Relaxed crystal structures

NiRhF6 (R-3), relaxed in PBE:
{"group": "R-3", "cell": {"a": 5.063, "c": 13.556}, "sites": [["Ni", "3a", 0, 0, 0], ["Rh", "3b", 0, 0, 0.5], ["F", "18f", 0.0055, 0.3692, 0.2505]]}

LiNiRhF6 (P42nm), relaxed in PBE:
{"group": "P4_2nm", "cell": {"a": 4.709, "c": 9.298}, "sites": [["Li", "2a", 0, 0, 0], ["Ni", "2a", 0, 0, 0.3297], ["Rh", "2a", 0, 0, 0.667], ["F", "4c", 0.3078, 0.3078, 0.0008], ["F", "4c", 0.3039, 0.3039, 0.3311], ["F", "4c", 0.3015, 0.3015, 0.6658]]}

LiCr2F6 (P-31c), relaxed in PBE:
{"group": "P-31c", "cell": {"a": 5.063, "c": 9.132}, "sites": [["Li", "2c", "1/3", "2/3", 0.25], ["Cr", "2b", 0, 0, 0], ["Cr", "2d", "2/3", "1/3", 0.25], ["F", "12i", 0.0117, 0.3364, 0.6295]]}

FeRhF6 (R-3), relaxed in PBE:
{"group": "R-3", "cell": {"a": 5.184, "c": 13.637}, "sites": [["Fe", "3a", 0, 0, 0], ["Rh", "3b", 0, 0, 0.5], ["F", "18f", -0.0014, 0.3825, 0.2508]]}

Li2CrF6 (P42/mnm), relaxed in PBE:
{"group": "P4_2/mnm", "cell": {"a": 4.66, "c": 8.991}, "sites": [["Cr", "2a", 0, 0, 0], ["Li", "4e", 0, 0, 0.334], ["F", "4f", 0.2781, 0.2781, 0], ["F", "8j", 0.3083, 0.3083, 0.349]]}

Li2MnF6 (P42/mnm), relaxed in PBE:
{"group": "P4_2/mnm", "cell": {"a": 4.657, "c": 8.928}, "sites": [["Mn", "2a", 0, 0, 0], ["Li", "4e", 0, 0, 0.3372], ["F", "4f", 0.2788, 0.2788, 0], ["F", "8j", 0.3112, 0.3112, 0.3496]]}

Li2Mn3F12 (C2), relaxed in PBE:
{"group": "I2", "cell": {"a": 4.907, "b": 8.654, "c": 9.109, "beta": 89.05}, "sites": [["Mn", "2a", 0, 0.3333, 0], ["Li", "2a", 0, 0.6973, 0], ["Li", "2b", 0, 0.3908, 0.5], ["Mn", "4c", -0.0055, 0.0117, 0.2523], ["F", "4c", 0.3077, 0.0036, 0.3737], ["F", "4c", -0.1549, 0.1596, 0.3725], ["F", "4c", -0.169, -0.1419, 0.3707], ["F", "4c", 0.145, 0.1686, 0.1342], ["F", "4c", -0.3011, 0.0106, 0.1385], ["F", "4c", 0.156, -0.1358, 0.1318]]}

LiPdRhF6 (P-31c), relaxed in PBE:
{"group": "P-31c", "cell": {"a": 5.207, "c": 9.509}, "sites": [["Pd", "2b", 0, 0, 0], ["Li", "2c", "1/3", "2/3", 0.25], ["Rh", "2d", "2/3", "1/3", 0.25], ["F", "12i", 0.3545, 0.0072, 0.1347]]}
